Relaxed structures from a DFT study of these cases:
- butanoic acid adsorbed on amorphous Al2O3 with 7.2 OH per nm²
- the reaction nPrCOOH → C4H7O2* + H* (nPrCOOH = butanoic acid) on amorphous Al2O3 with 7.2 OH per nm²
- the reaction nPrCOOH → C4H7O2* + H* (by O-H scission; nPrCOOH = butanoic acid) on amorphous Al2O3 with 7.2 OH per nm²
- the reaction OH* + nPrCOOH → C4H7O2* + H2O (nPrCOOH = butanoic acid) on amorphous Al2O3 with 7.2 OH per nm²

They can include metastable forms and reference structures, such as a clean host or a free molecule. Learned potentials proposed many of the starting structures, and made any amorphous part.

A slab (Al36C4H20O62), relaxed in r2SCAN+rVV10 with the first 52 atoms held:
122
Lattice="10.3634 0 0 -0.0736 10.699 0 0 0 32.5" pbc="T T F"
H 0.559 4.656 6
H 9.607 0.713 6.198
H 5.632 10.403 6.731
O 0.467 5.129 6.828
O 9.748 10.666 6.761
H 9.216 6.821 7.071
O 5.081 10.394 7.52
H 5.85 3.325 7.611
H 1.074 0.032 7.696
O 8.667 6.339 7.703
O 9.895 2.857 7.856
O 7.309 9.059 7.923
O 7.394 1.112 8.008
O 5.21 2.731 8.013
O 2.407 3.369 8.13
Al 9.449 4.684 8.081
Al 1.776 5.05 8.104
O 2.843 6.349 8.106
Al 8.641 10.293 8.097
O 1.708 0.529 8.281
Al 1.059 2.227 8.485
Al 5.694 1.061 8.626
O 7.882 4.029 8.639
O 9.609 8.793 8.656
Al 8.473 2.212 8.85
Al 5.698 9.097 8.78
Al 8.071 7.672 8.858
O 3.776 9.044 9.201
Al 3.864 3.176 9.336
O 0.419 4.942 9.326
O 9.387 0.712 9.424
Al 3.141 7.388 9.432
O 4.031 1.361 9.509
O 6.329 7.542 9.528
Al 2.936 10.63 9.5
O 5.972 10.427 9.972
Al 6.879 4.149 10.114
O 0.801 2.328 10.245
O 5.134 4.168 10.174
Al 10.305 8.272 10.16
O 1.593 7.613 10.329
O 9.011 7.104 10.36
O 7.605 2.534 10.503
O 2.728 4.054 10.619
Al 0.226 0.58 10.739
O 4.096 6.629 10.674
Al 0.954 4.024 10.782
O 1.936 10.629 10.955
O 7.274 5.504 11.122
Al 5.875 6.843 11.183
O 9.971 9.604 11.252
Al 4.009 4.947 11.604
Al 5.879 10.122 11.639
Al 8.892 5.93 11.701
O 10.079 4.575 11.956
Al 8.01 1.814 12.093
Al 2.001 7.28 12.086
O 9.725 1.294 12.207
O 6.365 8.453 12.191
O 4.384 10.561 12.494
O 6.878 0.545 12.587
O 2.486 5.649 12.586
O 5.236 5.971 12.62
O 0.299 7.454 12.69
Al 2.554 10.415 12.685
O 4.493 3.589 12.784
Al 10.107 9.159 12.904
O 2.762 8.542 13.059
O 7.595 3.107 13.184
O 2.299 1.472 13.305
O 8.641 5.951 13.51
O 0.909 10.251 13.521
Al 0.396 1.243 13.722
Al 3.513 2.564 13.809
Al 6.004 3.36 13.794
Al 9.729 4.381 13.834
Al 7.076 8.524 13.864
Al 5.368 0.247 14.028
O 8.824 8.637 13.957
O 0.118 2.882 14.322
Al 2.275 5.402 14.322
Al 5.141 6.164 14.322
O 5.073 1.921 14.5
Al 9.972 7.072 14.461
O 0.577 5.538 14.579
O 6.501 7.163 14.797
O 6.614 9.991 14.794
O 2.817 3.809 14.888
O 6.041 4.738 14.925
O 3.508 6.595 14.886
Al 2.856 8.37 14.928
O 3.876 10.025 14.897
O 9.471 0.794 14.989
Al 7.655 5.656 15.091
O 1.003 8.072 15.188
O 8.643 4.194 15.361
Al 9.207 2.52 15.653
H 2.303 3.388 15.657
Al 8.033 10.648 15.679
O 8.863 6.788 15.939
H 3.87 10.115 15.866
H 0.933 8.236 16.138
O 7.63 1.621 16.245
H 8.559 7.632 16.335
H 6.887 1.964 16.741
O 3.001 8.606 16.703
O 1.845 2.609 16.871
O 8.353 9.42 16.866
H 0.63 5.419 17.236
H 3.319 7.876 17.232
O 10.007 2.616 17.27
C 0.868 2.79 17.615
H 8.972 9.61 17.572
C 0.836 5.701 18.272
H 1.297 6.692 18.262
H 2.694 4.613 18.46
H 10.231 5.787 18.77
C 1.103 3.285 19.021
C 1.73 4.685 18.974
H 1.788 2.593 19.516
H 0.159 3.303 19.567
H 1.938 5.008 19.997

A slab (Al36C4H20O62), relaxed in r2SCAN+rVV10 with the first 52 atoms held:
122
Lattice="10.3634 0 0 -0.0736 10.699 0 0 0 32.5" pbc="T T F"
H 0.559 4.656 6
H 9.607 0.713 6.198
H 5.632 10.403 6.731
O 0.467 5.129 6.828
O 9.748 10.666 6.761
H 9.216 6.821 7.071
O 5.081 10.394 7.52
H 5.85 3.325 7.611
H 1.074 0.032 7.696
O 8.667 6.339 7.703
O 9.895 2.857 7.856
O 7.309 9.059 7.923
O 7.394 1.112 8.008
O 5.21 2.731 8.013
O 2.407 3.369 8.13
Al 9.449 4.684 8.081
Al 1.776 5.05 8.104
O 2.843 6.349 8.106
Al 8.641 10.293 8.097
O 1.708 0.529 8.281
Al 1.059 2.227 8.485
Al 5.694 1.061 8.626
O 7.882 4.029 8.639
O 9.609 8.793 8.656
Al 8.473 2.212 8.85
Al 5.698 9.097 8.78
Al 8.071 7.672 8.858
O 3.776 9.044 9.201
Al 3.864 3.176 9.336
O 0.419 4.942 9.326
O 9.387 0.712 9.424
Al 3.141 7.388 9.432
O 4.031 1.361 9.509
O 6.329 7.542 9.528
Al 2.936 10.63 9.5
O 5.972 10.427 9.972
Al 6.879 4.149 10.114
O 0.801 2.328 10.245
O 5.134 4.168 10.174
Al 10.305 8.272 10.16
O 1.593 7.613 10.329
O 9.011 7.104 10.36
O 7.605 2.534 10.503
O 2.728 4.054 10.619
Al 0.226 0.58 10.739
O 4.096 6.629 10.674
Al 0.954 4.024 10.782
O 1.936 10.629 10.955
O 7.274 5.504 11.122
Al 5.875 6.843 11.183
O 9.971 9.604 11.252
Al 4.009 4.947 11.604
Al 5.908 10.119 11.633
Al 8.889 5.94 11.701
O 10.064 4.577 11.954
Al 8.048 1.805 12.103
Al 1.969 7.279 12.078
O 9.763 1.299 12.221
O 6.377 8.441 12.185
O 4.395 10.527 12.445
O 6.883 0.554 12.59
O 2.461 5.652 12.561
O 5.232 5.974 12.626
O 0.257 7.452 12.688
Al 2.561 10.397 12.704
O 4.488 3.607 12.797
Al 10.072 9.171 12.908
O 2.761 8.501 13.061
O 2.29 1.477 13.183
O 7.611 3.106 13.203
O 8.605 5.935 13.518
O 0.91 10.212 13.536
Al 0.452 1.199 13.817
Al 3.474 2.556 13.756
Al 5.998 3.352 13.784
Al 9.683 4.379 13.813
Al 7.037 8.506 13.867
Al 5.295 0.248 13.996
O 8.787 8.646 13.979
O 0.14 2.904 14.323
Al 2.237 5.411 14.289
Al 5.113 6.153 14.328
O 5.033 1.925 14.489
Al 9.941 7.069 14.467
O 0.539 5.54 14.56
O 9.253 0.826 14.792
H 1.584 3.345 14.789
O 2.54 3.716 14.764
O 6.474 7.147 14.811
O 6.495 9.963 14.787
O 3.636 10.171 14.754
O 6.017 4.719 14.933
O 3.472 6.555 14.895
Al 2.815 8.385 14.924
Al 7.63 5.64 15.103
O 0.966 8.064 15.21
O 8.625 4.165 15.389
Al 9.134 2.473 15.597
H 3.318 10.584 15.571
Al 7.943 10.636 15.62
O 1.432 1.089 15.753
O 8.835 6.765 15.946
H 0.753 8.512 16.037
O 7.607 1.582 16.341
H 8.544 7.615 16.336
O 3.115 8.672 16.644
C 1.025 1.551 16.844
H 6.827 1.942 16.764
O 8.452 9.427 16.77
H 3.628 2.159 17.03
O 10.287 2.198 16.996
H 3.012 7.922 17.231
H 1.992 4.085 17.39
H 8.369 9.593 17.709
C 3.113 2.319 17.984
H 3.606 4.432 18.012
H 2.246 0.337 18.061
C 1.901 1.375 18.055
C 2.733 3.787 18.134
H 3.814 2.033 18.773
H 1.322 1.574 18.958
H 2.303 3.978 19.119

A slab (Al36C4H22O63), relaxed in r2SCAN+rVV10 with the first 52 atoms held:
125
Lattice="10.3634 0 0 -0.0736 10.699 0 0 0 32.5" pbc="T T F"
H 0.559 4.656 6
H 9.607 0.713 6.198
H 5.632 10.403 6.731
O 0.467 5.129 6.828
O 9.748 10.666 6.761
H 9.216 6.821 7.071
O 5.081 10.394 7.52
H 5.85 3.325 7.611
H 1.074 0.032 7.696
O 8.667 6.339 7.703
O 9.895 2.857 7.856
O 7.309 9.059 7.923
O 7.394 1.112 8.008
O 5.21 2.731 8.013
O 2.407 3.369 8.13
Al 9.449 4.684 8.081
Al 1.776 5.05 8.104
O 2.843 6.349 8.106
Al 8.641 10.293 8.097
O 1.708 0.529 8.281
Al 1.059 2.227 8.485
Al 5.694 1.061 8.626
O 7.882 4.029 8.639
O 9.609 8.793 8.656
Al 8.473 2.212 8.85
Al 5.698 9.097 8.78
Al 8.071 7.672 8.858
O 3.776 9.044 9.201
Al 3.864 3.176 9.336
O 0.419 4.942 9.326
O 9.387 0.712 9.424
Al 3.141 7.388 9.432
O 4.031 1.361 9.509
O 6.329 7.542 9.528
Al 2.936 10.63 9.5
O 5.972 10.427 9.972
Al 6.879 4.149 10.114
O 0.801 2.328 10.245
O 5.134 4.168 10.174
Al 10.305 8.272 10.16
O 1.593 7.613 10.329
O 9.011 7.104 10.36
O 7.605 2.534 10.503
O 2.728 4.054 10.619
Al 0.226 0.58 10.739
O 4.096 6.629 10.674
Al 0.954 4.024 10.782
O 1.936 10.629 10.955
O 7.274 5.504 11.122
Al 5.875 6.843 11.183
O 9.971 9.604 11.252
Al 4.009 4.947 11.604
Al 5.899 10.11 11.643
Al 8.883 5.944 11.714
O 10.048 4.545 11.948
Al 8.025 1.809 12.079
Al 1.997 7.269 12.08
O 9.753 1.321 12.226
O 6.378 8.438 12.206
O 4.397 10.54 12.495
O 6.896 0.549 12.577
O 2.478 5.647 12.566
O 5.235 5.97 12.62
O 0.282 7.439 12.662
Al 2.563 10.391 12.681
O 4.514 3.552 12.755
Al 10.101 9.13 12.899
O 2.758 8.532 13.052
O 7.659 3.103 13.186
O 2.318 1.43 13.335
O 8.62 5.971 13.513
O 0.898 10.223 13.523
Al 0.43 1.204 13.713
Al 6.027 3.352 13.747
Al 3.507 2.589 13.84
Al 9.622 4.401 13.799
Al 7.074 8.462 13.893
Al 5.363 0.228 14.031
O 8.82 8.664 13.977
Al 2.269 5.353 14.308
Al 5.155 6.127 14.328
O 0.27 2.917 14.37
Al 9.956 7.027 14.434
O 5.098 1.912 14.503
O 0.551 5.499 14.528
H 1.223 3.269 14.653
O 2.608 3.727 14.802
O 6.627 9.977 14.782
O 6.022 4.685 14.897
O 3.506 6.554 14.875
O 6.487 7.139 14.874
Al 2.865 8.322 14.919
O 3.905 9.979 14.907
O 9.489 0.89 14.993
O 1.011 8.034 15.15
O 8.639 4.147 15.322
Al 7.585 5.613 15.413
Al 8.067 10.627 15.621
Al 9.138 2.52 15.772
O 8.944 6.793 15.948
H 3.936 10.022 15.879
H 0.878 8.277 16.075
O 7.6 1.562 16.294
H 6.711 1.891 16.44
H 8.678 7.638 16.363
O 3.025 8.579 16.692
O 8.493 9.441 16.816
O 7.052 5.435 17.22
H 3.138 7.799 17.234
O 9.858 2.793 17.363
H 0.393 3.128 17.394
H 8.942 9.722 17.614
H 6.579 7.943 17.814
H 8.967 3.858 17.998
C 7.421 5.16 18.37
H 4.893 6.171 18.416
H 5.136 8.66 18.508
O 8.419 4.407 18.699
C 5.984 8.007 18.724
C 5.51 6.637 19.191
C 6.648 5.688 19.547
H 6.595 8.488 19.493
H 6.285 4.807 20.087
H 4.875 6.746 20.075
H 7.369 6.161 20.222

A slab (Al36H14O61), relaxed in r2SCAN+rVV10 with the first 52 atoms held:
111
Lattice="10.3634 0 0 -0.0736 10.699 0 0 0 32.5" pbc="T T F"
H 0.559 4.656 6
H 9.607 0.713 6.198
H 5.632 10.403 6.731
O 0.467 5.129 6.828
O 9.748 10.666 6.761
H 9.216 6.821 7.071
O 5.081 10.394 7.52
H 5.85 3.325 7.611
H 1.074 0.032 7.696
O 8.667 6.339 7.703
O 9.895 2.857 7.856
O 7.309 9.059 7.923
O 7.394 1.112 8.008
O 5.21 2.731 8.013
O 2.407 3.369 8.13
Al 9.449 4.684 8.081
Al 1.776 5.05 8.104
O 2.843 6.349 8.106
Al 8.641 10.293 8.097
O 1.708 0.529 8.281
Al 1.059 2.227 8.485
Al 5.694 1.061 8.626
O 7.882 4.029 8.639
O 9.609 8.793 8.656
Al 8.473 2.212 8.85
Al 5.698 9.097 8.78
Al 8.071 7.672 8.858
O 3.776 9.044 9.201
Al 3.864 3.176 9.336
O 0.419 4.942 9.326
O 9.387 0.712 9.424
Al 3.141 7.388 9.432
O 4.031 1.361 9.509
O 6.329 7.542 9.528
Al 2.936 10.63 9.5
O 5.972 10.427 9.972
Al 6.879 4.149 10.114
O 0.801 2.328 10.245
O 5.134 4.168 10.174
Al 10.305 8.272 10.16
O 1.593 7.613 10.329
O 9.011 7.104 10.36
O 7.605 2.534 10.503
O 2.728 4.054 10.619
Al 0.226 0.58 10.739
O 4.096 6.629 10.674
Al 0.954 4.024 10.782
O 1.936 10.629 10.955
O 7.274 5.504 11.122
Al 5.875 6.843 11.183
O 9.971 9.604 11.252
Al 4.009 4.947 11.604
Al 5.877 10.121 11.641
Al 8.894 5.928 11.706
O 10.069 4.554 11.959
Al 8.004 1.816 12.093
Al 1.99 7.278 12.08
O 9.727 1.317 12.2
O 6.366 8.452 12.193
O 4.379 10.544 12.5
O 6.87 0.553 12.584
O 2.477 5.652 12.565
O 5.234 5.975 12.62
O 0.281 7.433 12.67
Al 2.545 10.4 12.686
O 4.49 3.603 12.81
Al 10.099 9.138 12.902
O 2.746 8.532 13.068
O 7.6 3.119 13.176
O 2.297 1.443 13.296
O 8.628 5.929 13.514
O 0.887 10.241 13.526
Al 0.37 1.228 13.715
Al 3.503 2.549 13.796
Al 6.01 3.341 13.811
Al 9.706 4.348 13.835
Al 7.071 8.513 13.871
Al 5.357 0.232 14.039
O 8.82 8.612 13.956
Al 2.26 5.395 14.295
Al 5.142 6.154 14.323
O 0.225 2.89 14.369
O 5.054 1.911 14.497
Al 9.953 7.05 14.458
O 0.562 5.527 14.556
H 1.612 3.337 14.826
O 2.577 3.713 14.802
O 6.499 7.15 14.802
O 6.617 9.988 14.791
O 9.404 0.846 14.925
O 6.035 4.726 14.933
O 3.497 6.553 14.882
Al 2.85 8.347 14.938
O 3.883 10 14.907
Al 7.653 5.63 15.1
O 0.987 8.056 15.176
O 8.649 4.155 15.353
Al 8.026 10.661 15.683
Al 9.238 2.509 15.781
O 8.858 6.756 15.946
H 3.896 10.079 15.877
H 0.822 8.408 16.06
O 7.605 1.598 16.302
H 8.566 7.599 16.351
O 3.034 8.611 16.689
O 8.427 9.419 16.831
H 7.071 1.84 17.058
O 10.112 2.431 17.267
H 2.959 7.883 17.304
H 0.199 3.203 17.606
H 8.942 9.663 17.602
